Relaxed point defects in LiNbO2 (P63/mmc)

Each is one defect in a periodic cell, named by the atoms that it adds and removes. Nearby atoms may have rearranged, and its site needn't be the most stable one. Unless it was free, the lattice is the bulk crystal's, which may come from another functional.

Nb in place of one O atom (Li24Nb25O47, charge -1), loosely relaxed in r2SCAN+rVV10:
96
Lattice="8.6912 5.0178 0 0 10.0357 0 0 0 10.3799" pbc="T T T"
O 1.418 5.813 1.247
O 4.299 5.832 1.228
O 7.21 5.835 1.214
O 2.852 8.349 1.242
O 5.752 8.363 1.231
O 7.208 10.841 1.242
O 4.292 10.866 1.246
O 8.67 13.345 1.232
O 5.751 13.352 1.227
O 1.414 0.823 1.26
O 2.859 3.324 1.255
O 8.662 8.342 1.259
Nb 5.744 6.675 2.546
Nb 7.203 14.18 2.545
Nb 2.847 1.663 2.607
Nb 1.413 4.144 2.606
Nb 4.316 4.163 2.577
Nb 2.862 6.667 2.577
Nb 8.639 6.663 2.58
Nb 1.405 9.172 2.587
Nb 4.287 9.192 2.567
Nb 7.198 9.172 2.587
Nb 5.753 11.689 2.576
Nb 8.657 11.662 2.567
O 7.142 5.795 3.843
O 2.896 3.348 3.941
O 1.42 5.825 3.933
O 4.32 5.845 3.917
O 2.852 8.338 3.927
O 5.686 8.361 3.875
O 7.196 10.846 3.926
O 4.305 10.863 3.933
O 8.634 13.289 3.875
O 5.773 13.363 3.917
O 1.34 0.807 4.001
O 8.607 8.289 4
Li 4.391 2.543 5.221
Li 0.021 4.995 5.236
Li 2.949 5.039 5.221
Li 5.746 4.99 5.188
Li 1.579 7.328 5.23
Li 4.27 7.546 5.19
Li 2.888 10.066 5.237
Li 5.688 10.247 5.229
Li 7.22 12.47 5.189
Li 1.789 2.702 5.316
Li 6.707 8.156 5.281
Li 0.279 9.26 5.279
Nb 8.242 6.429 5.604
O 4.402 4.213 6.43
O 1.521 4.26 6.417
O 7.355 4.286 6.411
O 0.048 6.737 6.443
O 2.966 6.702 6.435
O 5.939 6.734 6.41
O 4.408 9.215 6.441
O 3.001 11.732 6.42
O 5.837 11.761 6.435
O 1.577 9.115 6.459
O 7.233 9.354 6.459
Nb 1.469 0.858 7.717
Nb 0.029 3.355 7.719
Nb 2.942 3.372 7.787
Nb 5.842 3.383 7.793
Nb 1.498 5.875 7.797
Nb 4.404 5.875 7.793
Nb 0.061 8.387 7.828
Nb 2.963 8.373 7.815
Nb 5.844 8.402 7.828
Nb 4.389 10.901 7.797
Nb 7.284 10.922 7.814
Nb 7.282 5.876 7.918
O 0.074 1.715 9.135
O 2.958 1.72 9.132
O 1.521 4.209 9.135
O 4.39 4.205 9.146
O 0.051 6.696 9.161
O 2.946 6.697 9.151
O 5.77 6.758 9.208
O 1.499 9.191 9.159
O 4.378 9.239 9.16
O 7.261 9.245 9.16
O 5.826 11.743 9.151
O 7.29 14.158 9.208
Li 1.469 2.521 10.308
Li 4.346 2.515 10.345
Li 0.027 4.983 10.317
Li 2.904 5.015 10.344
Li 5.804 5.022 10.341
Li 4.347 7.538 10.35
Li 7.258 7.567 10.342
Li 0.044 10.029 10.342
Li 2.881 10.078 10.317
Li 1.459 7.529 10.35
Li 5.802 10.042 10.351
Li 7.253 12.538 10.35

Nb in place of one O atom (Li24Nb25O47, charge -3), loosely relaxed in r2SCAN+rVV10:
96
Lattice="8.6912 5.0178 0 0 10.0357 0 0 0 10.3799" pbc="T T T"
O 1.425 0.848 1.221
O 2.906 3.354 1.215
O 1.449 5.848 1.23
O 4.353 5.86 1.231
O 7.243 5.855 1.216
O 2.878 8.375 1.225
O 5.778 8.369 1.232
O 8.689 8.352 1.219
O 4.328 10.877 1.222
O 7.244 10.855 1.229
O 5.796 13.379 1.23
O 8.688 13.367 1.221
Nb 2.876 1.684 2.574
Nb 1.452 4.172 2.568
Nb 4.348 4.186 2.565
Nb 2.897 6.699 2.57
Nb 5.799 6.689 2.576
Nb 8.668 6.694 2.604
Nb 1.432 9.213 2.578
Nb 4.32 9.215 2.567
Nb 7.246 9.185 2.579
Nb 5.789 11.695 2.569
Nb 8.69 11.692 2.566
Nb 7.244 14.209 2.567
O 2.937 3.382 3.915
O 1.453 5.856 3.927
O 4.339 5.863 3.93
O 2.882 8.367 3.94
O 5.734 8.391 3.905
O 4.334 10.882 3.94
O 7.233 10.863 3.933
O 8.678 13.319 3.909
O 5.788 13.368 3.925
O 1.434 0.868 4.029
O 0.029 3.383 3.996
O 7.171 5.785 3.98
Li 0.012 4.984 5.215
Li 5.814 5.017 5.22
Li 2.957 5.094 5.203
Li 1.519 7.401 5.209
Li 4.208 7.526 5.203
Li 2.865 10.06 5.201
Li 5.716 10.179 5.206
Li 7.199 12.45 5.203
Li 4.462 12.555 5.207
Li 2.021 2.785 5.347
Li 6.572 7.977 5.384
Li 0.091 9.331 5.356
Nb 8.553 6.681 5.51
O 4.359 4.181 6.444
O 1.529 4.268 6.423
O 0.013 6.694 6.447
O 2.914 6.683 6.446
O 5.7 6.704 6.425
O 1.527 9.065 6.426
O 4.371 9.192 6.446
O 7.172 9.327 6.436
O 3.035 11.722 6.419
O 5.806 11.715 6.449
O 7.218 14.117 6.426
Nb 1.435 0.855 7.641
Nb 0.017 3.351 7.702
Nb 2.919 3.351 7.82
Nb 7.231 5.83 7.754
Nb 1.462 5.861 7.817
Nb 4.35 5.852 7.817
Nb 0.009 8.349 7.825
Nb 2.917 8.357 7.816
Nb 5.797 8.364 7.83
Nb 4.357 10.871 7.816
Nb 7.252 10.888 7.821
Nb 5.798 13.372 7.818
O 0.016 1.671 9.034
O 2.928 1.692 9.15
O 1.449 9.174 9.144
O 1.495 4.195 9.163
O 4.368 4.19 9.176
O 0.01 6.675 9.177
O 2.911 6.692 9.178
O 5.779 6.72 9.169
O 4.345 9.206 9.171
O 7.221 9.2 9.156
O 5.801 11.704 9.18
O 7.261 14.169 9.172
Li 0.019 0.016 10.315
Li 1.443 2.491 10.307
Li 0.01 4.972 10.328
Li 5.83 5.031 10.337
Li 7.263 7.521 10.324
Li 2.851 10.067 10.316
Li 4.33 2.502 10.369
Li 2.896 5.006 10.367
Li 1.449 7.545 10.369
Li 4.358 7.531 10.37
Li 5.8 10.024 10.369
Li 7.253 12.549 10.37

Nb in place of one O atom (Li24Nb25O47, charge +2, atomic moments summing to 2.7 μB), loosely relaxed in r2SCAN+rVV10:
96
Lattice="8.6912 5.0178 0 0 10.0357 0 0 0 10.3799" pbc="T T T"
Li 1.447 2.549 0.006
Li 8.656 4.999 0.006
Li 7.219 7.54 0.004
O 2.971 3.332 1.226
O 1.51 5.801 1.246
O 0.048 8.306 1.226
O 2.974 8.31 1.223
O 1.519 10.831 1.199
O 4.431 10.832 1.222
O 5.871 13.354 1.246
O 0.052 3.317 1.266
O 4.432 5.834 1.257
O 7.293 5.823 1.265
O 5.872 8.318 1.272
O 7.302 10.808 1.257
Nb 0.086 1.621 2.539
Nb 1.523 9.134 2.523
Nb 2.993 11.676 2.523
Nb 1.53 4.136 2.582
Nb 4.438 4.159 2.566
Nb 0.067 6.622 2.566
Nb 2.969 6.647 2.573
Nb 5.873 6.659 2.622
Nb 7.309 9.148 2.622
Nb 4.413 9.161 2.568
Nb 5.866 11.668 2.573
Nb 7.323 14.172 2.582
O 1.597 10.786 3.815
O 3.037 3.315 3.861
O 1.525 5.801 3.927
O 4.416 5.83 3.937
O 0.096 8.256 3.861
O 2.946 8.329 3.902
O 5.816 8.35 3.943
O 4.399 10.847 3.903
O 7.299 10.824 3.937
O 5.878 13.342 3.927
O 0.139 3.205 4.037
O 7.433 5.804 4.038
Li 1.469 7.448 5.147
Li 3.002 9.975 5.121
Li 4.424 12.566 5.147
Li 1.97 3.25 5.223
Li 5.756 5.028 5.233
Li 3.042 5.284 5.199
Li 4.308 7.569 5.198
Li 5.739 10.047 5.198
Li 8.662 10.063 5.232
Li 7.085 12.287 5.2
Li 8.312 14.233 5.222
Li 6.888 7.731 5.315
Nb 0.485 1.393 5.48
O 2.654 1.733 6.397
O 4.246 4.216 6.445
O 2.826 6.752 6.438
O 4.273 9.241 6.43
O 1.274 9.38 6.397
O 5.706 11.738 6.437
O 8.611 11.777 6.445
O 7.105 4.194 6.5
O 1.368 4.295 6.5
O 5.708 6.727 6.454
O 7.167 9.256 6.453
Nb 2.807 3.398 7.82
Nb 5.694 3.375 7.808
Nb 1.372 5.925 7.809
Nb 4.266 5.9 7.797
Nb 7.166 5.903 7.815
Nb 2.819 8.417 7.775
Nb 5.716 8.407 7.796
Nb 8.61 8.406 7.815
Nb 4.259 10.912 7.775
Nb 7.164 10.917 7.797
Nb 8.601 13.431 7.82
Nb 1.366 0.884 7.945
O 4.272 4.227 9.137
O 2.833 6.747 9.126
O 5.714 6.742 9.137
O 4.27 9.243 9.115
O 7.157 9.243 9.137
O 5.714 11.735 9.126
O 8.615 11.749 9.137
O 2.873 1.736 9.173
O 1.383 4.239 9.157
O 7.16 4.209 9.156
O 8.594 6.747 9.197
O 1.382 9.189 9.173
Li 4.343 2.513 10.357
Li 2.885 5.018 10.37
Li 5.79 5.037 10.373
Li 1.444 7.527 10.358
Li 4.341 7.518 10.368
Li 2.918 10.024 10.365
Li 5.799 10.044 10.368
Li 8.672 10.03 10.374
Li 7.236 12.556 10.37

Nb in place of one O atom (Li24Nb25O47, charge -2, atomic moments summing to 2.6 μB), loosely relaxed in r2SCAN+rVV10:
96
Lattice="8.6912 5.0178 0 0 10.0357 0 0 0 10.3799" pbc="T T T"
O 1.445 0.837 1.228
O 5.797 3.346 1.237
O 2.904 3.352 1.238
O 1.448 5.848 1.238
O 4.345 5.858 1.237
O 7.238 5.853 1.227
O 2.885 8.362 1.237
O 5.779 8.37 1.236
O 8.689 8.364 1.228
O 4.339 10.879 1.237
O 7.236 10.867 1.237
O 8.687 13.368 1.238
Nb 2.897 1.677 2.57
Nb 1.451 4.182 2.57
Nb 4.358 4.189 2.569
Nb 2.897 6.689 2.572
Nb 5.789 6.693 2.568
Nb 8.688 6.69 2.557
Nb 1.443 9.197 2.57
Nb 4.328 9.207 2.567
Nb 7.237 9.2 2.568
Nb 5.792 11.71 2.573
Nb 8.688 11.69 2.569
Nb 7.242 14.214 2.569
O 2.938 3.372 3.898
O 7.216 5.842 3.905
O 1.452 5.85 3.921
O 4.344 5.863 3.921
O 2.886 8.359 3.92
O 5.745 8.389 3.891
O 8.687 8.388 3.906
O 1.463 10.862 3.911
O 4.342 10.88 3.92
O 7.232 10.866 3.921
O 8.686 13.33 3.895
O 5.798 13.378 3.921
Li 0.004 4.979 5.229
Li 5.828 5.035 5.231
Li 2.966 5.113 5.227
Li 1.507 7.406 5.228
Li 4.212 7.53 5.223
Li 2.865 10.056 5.227
Li 5.72 10.155 5.224
Li 7.192 12.438 5.226
Li 4.472 12.557 5.229
Li 2.066 2.851 5.37
Li 6.601 7.904 5.374
Li 0.018 9.322 5.369
Nb 8.674 6.696 5.548
O 4.344 4.176 6.446
O 1.515 4.277 6.43
O 0.006 6.698 6.445
O 2.902 6.691 6.443
O 5.683 6.695 6.432
O 1.507 9.097 6.429
O 4.358 9.194 6.441
O 7.185 9.296 6.432
O 3.017 11.712 6.43
O 5.798 11.706 6.443
O 7.196 14.114 6.43
Nb 1.444 0.839 7.736
Nb 0.001 3.341 7.738
Nb 7.25 5.857 7.737
Nb 2.905 3.347 7.828
Nb 1.46 5.865 7.816
Nb 4.334 5.852 7.817
Nb 0.006 8.358 7.829
Nb 2.909 8.354 7.817
Nb 5.793 8.367 7.832
Nb 4.363 10.869 7.816
Nb 7.242 10.883 7.817
Nb 5.791 13.367 7.816
O 0.004 1.672 9.087
O 2.934 1.697 9.169
O 1.492 4.196 9.171
O 4.362 4.187 9.177
O 0.005 6.675 9.177
O 2.901 6.691 9.181
O 5.763 6.716 9.176
O 1.447 9.158 9.171
O 4.335 9.207 9.179
O 7.207 9.216 9.177
O 5.798 11.707 9.181
O 7.253 14.174 9.172
Li 1.45 2.506 10.299
Li 0.003 4.977 10.312
Li 5.831 5.036 10.311
Li 7.243 7.528 10.301
Li 0.004 10.037 10.301
Li 2.861 10.057 10.31
Li 4.344 2.512 10.353
Li 2.901 5.012 10.352
Li 1.445 7.527 10.353
Li 4.351 7.53 10.353
Li 5.794 10.031 10.353
Li 7.25 12.545 10.352

O in place of one Li atom (Li23Nb24O49, charge -1), loosely relaxed in r2SCAN+rVV10:
96
Lattice="8.6912 5.0178 0 0 10.0357 0 0 0 10.3799" pbc="T T T"
Li 1.408 7.616 0.01
Li 7.275 12.451 0.119
Li 5.709 5.164 0.173
O 0.008 3.334 1.248
O 2.913 3.346 1.257
O 1.455 5.845 1.271
O 4.333 5.865 1.268
O 7.209 5.873 1.304
O 2.903 8.361 1.26
O 5.795 8.36 1.257
O 1.49 10.878 1.291
O 4.363 10.874 1.257
O 7.259 10.859 1.268
O 5.805 13.374 1.268
O 0.049 8.28 1.38
Nb 0.012 1.658 2.587
Nb 1.46 4.168 2.6
Nb 4.359 4.178 2.61
Nb 0.019 6.667 2.646
Nb 2.9 6.689 2.61
Nb 5.797 6.694 2.62
Nb 1.463 9.196 2.612
Nb 4.354 9.202 2.601
Nb 7.252 9.185 2.6
Nb 2.915 11.706 2.604
Nb 5.809 11.707 2.611
Nb 7.262 14.209 2.6
O 0.008 3.328 3.94
O 7.254 5.85 3.95
O 1.46 10.875 3.944
O 2.908 3.341 3.95
O 1.467 5.833 3.966
O 4.347 5.853 3.955
O 0.012 8.362 3.972
O 2.91 8.366 3.955
O 5.8 8.368 3.954
O 4.359 10.873 3.951
O 7.245 10.852 3.96
O 5.81 13.382 3.956
Li 1.451 2.504 5.183
Li 0.004 5.02 5.193
Li 2.909 5.022 5.177
Li 5.813 5.017 5.19
Li 1.458 7.541 5.19
Li 4.358 7.534 5.176
Li 7.262 7.531 5.176
Li 0.011 10.035 5.206
Li 5.809 10.049 5.187
Li 2.901 10.052 5.188
Li 4.354 12.545 5.184
Li 7.26 12.559 5.215
O 0.013 1.69 6.422
O 2.901 1.676 6.423
O 1.456 4.187 6.405
O 4.345 4.195 6.404
O 0.009 6.692 6.426
O 2.914 6.696 6.398
O 5.8 6.712 6.405
O 1.476 9.226 6.418
O 4.373 9.229 6.406
O 7.257 9.232 6.419
O 5.806 11.724 6.43
O 7.265 14.228 6.479
Nb 2.938 8.373 7.736
Nb 1.453 0.843 7.789
Nb 0.012 3.366 7.757
Nb 2.886 3.352 7.757
Nb 5.758 3.359 7.764
Nb 1.471 5.853 7.751
Nb 4.345 5.873 7.755
Nb 7.233 5.913 7.765
Nb 0.069 8.358 7.811
Nb 5.807 8.396 7.755
Nb 4.358 10.891 7.772
Nb 7.26 10.903 7.786
O 2.901 1.683 9.12
O 1.459 4.189 9.098
O 4.278 4.181 9.091
O 0.083 6.627 9.109
O 2.921 6.699 9.094
O 8.687 6.748 9.075
O 5.775 6.78 9.092
O 1.599 9.172 9.064
O 4.369 9.216 9.098
O 7.256 9.221 9.111
O 5.799 11.734 9.128
O 6.711 4.515 9.21
O 7.963 13.952 9.631
Li 1.4 2.4 10.373
Li 4.352 2.528 10.377
Li 0.022 4.999 10.374
Li 2.868 5.01 10.366
Li 7.299 7.441 10.373
Li 4.332 7.581 10.361
Li 2.812 10.048 10.379
Li 5.802 10.032 10.375

O in place of one Li atom (Li23Nb24O49, charge -3), loosely relaxed in r2SCAN+rVV10:
96
Lattice="8.6912 5.0178 0 0 10.0357 0 0 0 10.3799" pbc="T T T"
Li 4.347 2.51 0.049
Li 0.001 5.002 0.044
Li 2.897 5.017 0.046
Li 4.337 7.536 0.043
Li 5.788 10.035 0.046
O 0.005 0.003 1.025
O 1.844 1.069 1.235
O 0.001 3.34 1.201
O 5.8 3.351 1.202
O 6.855 6.079 1.238
O 2.889 8.371 1.206
O 8.688 12.932 1.235
O 2.965 3.402 1.282
O 1.462 5.776 1.272
O 4.272 5.886 1.267
O 5.732 8.415 1.266
O 7.229 10.793 1.277
O 4.425 10.906 1.28
Nb 0.006 1.585 2.431
Nb 7.324 4.228 2.428
Nb 1.368 9.251 2.434
Nb 1.456 4.147 2.618
Nb 4.379 4.212 2.619
Nb 0.002 6.591 2.648
Nb 2.867 6.705 2.617
Nb 5.705 6.746 2.647
Nb 4.321 9.223 2.618
Nb 7.235 9.161 2.618
Nb 5.833 11.727 2.619
Nb 2.987 1.727 2.651
O 1.455 0.843 3.876
O 7.238 5.861 3.869
O 0.001 8.36 3.873
O 0 3.346 3.964
O 2.921 3.374 3.996
O 5.799 3.351 3.966
O 1.459 5.827 3.999
O 4.317 5.862 4.005
O 2.898 8.365 3.962
O 5.777 8.39 4.005
O 7.234 10.843 3.996
O 4.378 10.881 3.998
Li 0.001 0.004 5.064
Li 1.411 2.492 5.118
Li 5.834 5 5.118
Li 7.281 7.507 5.116
Li 1.452 7.571 5.116
Li 2.864 10.014 5.117
Li 7.245 12.591 5.119
Li 4.369 2.524 5.171
Li 2.898 5.023 5.164
Li 4.326 7.539 5.167
Li 5.794 10.035 5.164
Li 8.69 10.013 5.167
O 0 1.667 6.42
O 2.889 1.667 6.426
O 1.45 4.185 6.425
O 4.341 4.179 6.427
O 2.9 6.687 6.426
O 5.803 6.684 6.427
O 1.444 9.2 6.42
O 4.35 9.198 6.425
O 7.242 9.203 6.425
O 5.791 11.704 6.427
O 8.69 11.718 6.426
O 7.247 14.219 6.422
Nb 2.893 3.344 7.765
Nb 5.786 3.342 7.758
Nb 1.447 5.857 7.764
Nb 4.346 5.85 7.765
Nb 7.247 5.85 7.776
Nb -0.001 8.369 7.777
Nb 2.901 8.36 7.756
Nb 5.796 8.364 7.764
Nb 8.689 8.371 7.755
Nb 1.442 10.867 7.774
Nb 4.341 10.867 7.765
Nb 7.241 10.873 7.765
O 0.001 1.72 9.065
O 1.45 4.184 9.106
O 4.341 4.181 9.108
O 0 6.68 9.099
O 2.899 6.687 9.107
O 5.787 6.694 9.096
O 1.491 9.174 9.066
O 4.35 9.196 9.106
O 7.242 9.201 9.106
O 2.904 11.711 9.097
O 5.792 11.702 9.107
O 7.202 14.192 9.065
Li 1.395 2.431 10.363
Li 5.851 5.027 10.374
Li 7.264 7.463 10.37
Li 1.406 7.568 10.373
Li 2.798 10.027 10.364
Li 7.278 12.59 10.373

O in place of one Li atom (Li23Nb24O49, charge -2, atomic moments summing to 0.9 μB), loosely relaxed in r2SCAN+rVV10:
96
Lattice="8.6912 5.0178 0 0 10.0357 0 0 0 10.3799" pbc="T T T"
Li 4.34 2.507 0.024
Li -0.001 5.016 0.022
Li 2.897 5.018 0.028
Li 4.346 7.529 0.02
Li 5.789 10.035 0.028
O 1.832 1.066 1.203
O 5.784 3.34 1.22
O 0.001 3.358 1.219
O 6.859 6.075 1.2
O 2.904 8.361 1.222
O 8.683 12.938 1.203
O 0.002 0.001 1.278
O 2.957 3.4 1.283
O 1.462 5.781 1.278
O 4.273 5.882 1.274
O 5.735 8.414 1.274
O 7.226 10.796 1.281
O 4.419 10.9 1.281
Nb 0.007 1.667 2.441
Nb 7.251 14.217 2.438
Nb 1.441 9.207 2.451
Nb 2.974 1.717 2.632
Nb 1.457 4.162 2.621
Nb 4.365 4.205 2.622
Nb 0.001 6.604 2.631
Nb 2.875 6.696 2.62
Nb 5.72 6.734 2.627
Nb 4.331 9.219 2.62
Nb 7.234 9.176 2.621
Nb 5.819 11.713 2.622
O 1.437 0.834 3.846
O 7.26 5.846 3.836
O 8.689 13.396 3.844
O 0 3.35 3.958
O 5.793 3.345 3.959
O 2.912 3.363 3.987
O 1.454 5.837 3.99
O 4.328 5.86 3.993
O 2.904 8.361 3.959
O 5.782 8.378 3.992
O 4.365 10.878 3.989
O 7.237 10.852 3.988
Li 0 0.002 5.097
Li 1.418 2.498 5.142
Li 5.824 5.001 5.14
Li 7.273 7.512 5.139
Li 1.453 7.56 5.141
Li 2.872 10.016 5.142
Li 7.24 12.58 5.142
Li 4.361 2.52 5.181
Li 2.898 5.021 5.176
Li 4.334 7.534 5.178
Li 5.793 10.033 5.176
Li 8.69 10.02 5.179
O 0 1.666 6.417
O 2.886 1.666 6.422
O 1.45 4.185 6.423
O 4.343 4.18 6.423
O 7.248 4.185 6.419
O 0 6.703 6.422
O 2.9 6.688 6.422
O 5.806 6.683 6.422
O 1.443 9.202 6.418
O 4.349 9.198 6.423
O 7.243 9.203 6.422
O 5.792 11.706 6.423
Nb 1.441 0.833 7.777
Nb 2.895 3.344 7.762
Nb 5.786 3.341 7.758
Nb 1.448 5.859 7.761
Nb 4.345 5.853 7.761
Nb 7.249 5.853 7.778
Nb 0 8.37 7.778
Nb 2.899 8.36 7.758
Nb 5.796 8.363 7.761
Nb 8.689 8.368 7.757
Nb 4.343 10.871 7.762
Nb 7.24 10.875 7.762
O 0.001 1.717 9.077
O 2.909 1.679 9.095
O 1.451 4.185 9.106
O 4.342 4.182 9.107
O 7.205 4.16 9.075
O 0.001 6.676 9.096
O 2.899 6.687 9.108
O 5.783 6.697 9.093
O 1.486 9.179 9.077
O 4.35 9.199 9.107
O 7.242 9.202 9.107
O 5.793 11.703 9.108
Li 1.429 2.456 10.339
Li 5.836 5.035 10.344
Li 7.246 7.478 10.343
Li 1.405 7.554 10.346
Li 2.834 10.047 10.342
Li 7.277 12.575 10.343

O in place of one Nb atom (Li24Nb23O49, charge -1), loosely relaxed in r2SCAN+rVV10:
96
Lattice="8.6912 5.0178 0 0 10.0357 0 0 0 10.3799" pbc="T T T"
Li 4.425 7.511 0.003
Li 5.85 9.975 0.004
Li 1.389 2.495 0.094
Li 8.677 5.076 0.093
Li 7.399 7.437 0.264
O 0.161 3.662 1.159
O 7.047 5.556 1.159
O 5.814 8.35 1.226
O 1.568 10.802 1.248
O 2.84 3.279 1.277
O 4.323 5.814 1.258
O 1.484 5.951 1.266
O 0.027 8.444 1.276
O 2.938 8.362 1.264
O 4.365 10.834 1.263
O 7.264 10.91 1.257
O 5.727 13.3 1.266
Nb 4.283 4.131 2.59
Nb 7.135 4.171 2.592
Nb 1.404 4.278 2.592
Nb 5.857 6.594 2.601
Nb 2.938 6.704 2.59
Nb 0.013 6.767 2.59
Nb 1.526 9.24 2.588
Nb 4.421 9.157 2.592
Nb 7.355 9.192 2.599
Nb 2.9 11.619 2.589
Nb 5.801 11.662 2.59
O 7.653 7.289 2.656
O 2.843 3.28 3.903
O 4.321 5.814 3.925
O 1.488 5.959 3.913
O 0.028 8.442 3.903
O 2.934 8.365 3.915
O 1.565 10.803 3.93
O 4.361 10.837 3.917
O 7.264 10.911 3.924
O 5.722 13.292 3.913
O 0.18 3.692 4.043
O 7.032 5.522 4.042
O 5.793 8.363 3.973
Li 7.458 7.413 4.836
Li 1.403 2.501 5.093
Li 8.68 5.064 5.09
Li 2.877 5.011 5.191
Li 5.729 4.968 5.236
Li 0.007 5.101 5.232
Li 4.435 7.517 5.188
Li 1.477 7.564 5.189
Li 2.909 10.03 5.192
Li 5.846 9.963 5.187
Li 4.327 12.501 5.19
Li 7.238 12.565 5.189
O 0.01 1.669 6.425
O 4.346 4.165 6.435
O 0.016 6.7 6.433
O 2.911 6.688 6.436
O 1.466 9.193 6.44
O 4.362 9.191 6.436
O 2.912 11.699 6.44
O 5.804 11.7 6.436
O 1.474 4.191 6.456
O 5.793 6.674 6.454
O 7.258 9.209 6.453
O 7.247 14.193 6.456
Nb 0.01 3.345 7.78
Nb 2.903 3.335 7.784
Nb 4.353 5.847 7.785
Nb 7.249 5.848 7.78
Nb 1.462 5.856 7.785
Nb 0.011 8.365 7.783
Nb 2.914 8.359 7.783
Nb 5.812 8.353 7.782
Nb 1.457 10.868 7.78
Nb 4.358 10.86 7.784
Nb 7.254 10.871 7.784
Nb 5.801 13.369 7.785
O 0.01 1.669 9.133
O 1.471 4.188 9.112
O 4.347 4.164 9.134
O 0.016 6.7 9.134
O 2.91 6.688 9.133
O 5.8 6.677 9.115
O 1.465 9.195 9.124
O 4.362 9.191 9.131
O 7.259 9.204 9.114
O 2.911 11.697 9.124
O 5.804 11.7 9.132
O 7.25 14.198 9.112
Li 5.742 4.97 10.342
Li 0.015 5.087 10.343
Li 2.884 5.007 10.375
Li 1.472 7.563 10.373
Li 2.908 10.03 10.369
Li 4.327 12.504 10.373
Li 7.247 12.559 10.374

O in place of one Nb atom (Li24Nb23O49, charge -3, atomic moments summing to 1.7 μB), loosely relaxed in r2SCAN+rVV10:
96
Lattice="8.6912 5.0178 0 0 10.0357 0 0 0 10.3799" pbc="T T T"
Li 2.864 5.008 0.032
Li 4.43 7.519 0.031
Li 1.469 7.572 0.032
Li 2.885 10.039 0.036
Li 5.84 9.96 0.031
Li 4.314 12.499 0.032
Li 7.231 12.572 0.032
Li 1.381 2.499 0.151
Li 8.663 5.076 0.151
Li 7.525 7.361 0.488
O 0.14 3.673 1.122
O 7.025 5.564 1.121
O 2.882 3.324 1.243
O 1.482 5.942 1.247
O 0.007 8.381 1.242
O 5.793 8.36 1.224
O 1.524 10.825 1.212
O 5.732 13.302 1.247
O 4.315 5.825 1.253
O 2.923 8.37 1.251
O 4.349 10.841 1.25
O 7.248 10.908 1.253
Nb 4.308 4.142 2.595
Nb 1.436 4.222 2.595
Nb 7.197 4.168 2.595
Nb 5.846 6.588 2.595
Nb 0.013 6.737 2.595
Nb 2.914 6.711 2.595
O 7.644 7.292 2.595
Nb 4.387 9.174 2.595
Nb 7.353 9.201 2.595
Nb 1.456 9.261 2.595
Nb 2.845 11.665 2.595
Nb 5.78 11.678 2.595
O 2.882 3.324 3.948
O 4.315 5.825 3.937
O 1.483 5.942 3.943
O 0.007 8.381 3.948
O 2.923 8.37 3.938
O 4.349 10.841 3.94
O 7.249 10.907 3.937
O 5.732 13.302 3.943
O 5.793 8.36 3.965
O 1.525 10.824 3.978
O 0.14 3.673 4.069
O 7.025 5.563 4.069
Li 7.528 7.359 4.7
Li 1.382 2.5 5.04
Li 8.663 5.075 5.04
Li 2.864 5.008 5.158
Li 5.718 4.96 5.206
Li 0.009 5.108 5.204
Li 4.43 7.519 5.159
Li 1.469 7.571 5.158
Li 2.886 10.039 5.154
Li 5.84 9.96 5.159
Li 4.315 12.499 5.159
Li 7.231 12.573 5.158
O -0.001 1.67 6.439
O 4.337 4.167 6.44
O 0.006 6.7 6.439
O 2.9 6.689 6.441
O 1.457 9.192 6.448
O 4.353 9.192 6.441
O 2.905 11.699 6.448
O 5.794 11.701 6.441
O 1.463 4.19 6.462
O 5.775 6.674 6.465
O 7.245 9.219 6.466
O 7.24 14.196 6.462
Nb 1.446 0.835 7.785
Nb 2.892 3.335 7.785
Nb 4.34 5.848 7.785
Nb 1.452 5.857 7.785
Nb 7.237 5.853 7.785
Nb 0.002 8.364 7.785
Nb 2.904 8.36 7.785
Nb 5.802 8.353 7.785
Nb 8.688 8.363 7.785
Nb 4.347 10.863 7.785
Nb 7.244 10.876 7.785
Nb 5.792 13.37 7.785
O -0.001 1.67 9.131
O 1.463 4.191 9.108
O 4.338 4.167 9.13
O 0.006 6.7 9.131
O 2.9 6.688 9.129
O 5.776 6.674 9.105
O 1.457 9.192 9.122
O 4.353 9.192 9.129
O 7.245 9.219 9.104
O 2.905 11.699 9.122
O 5.794 11.701 9.129
O 7.24 14.196 9.108
Li 5.718 4.959 10.364
Li 0.01 5.109 10.366
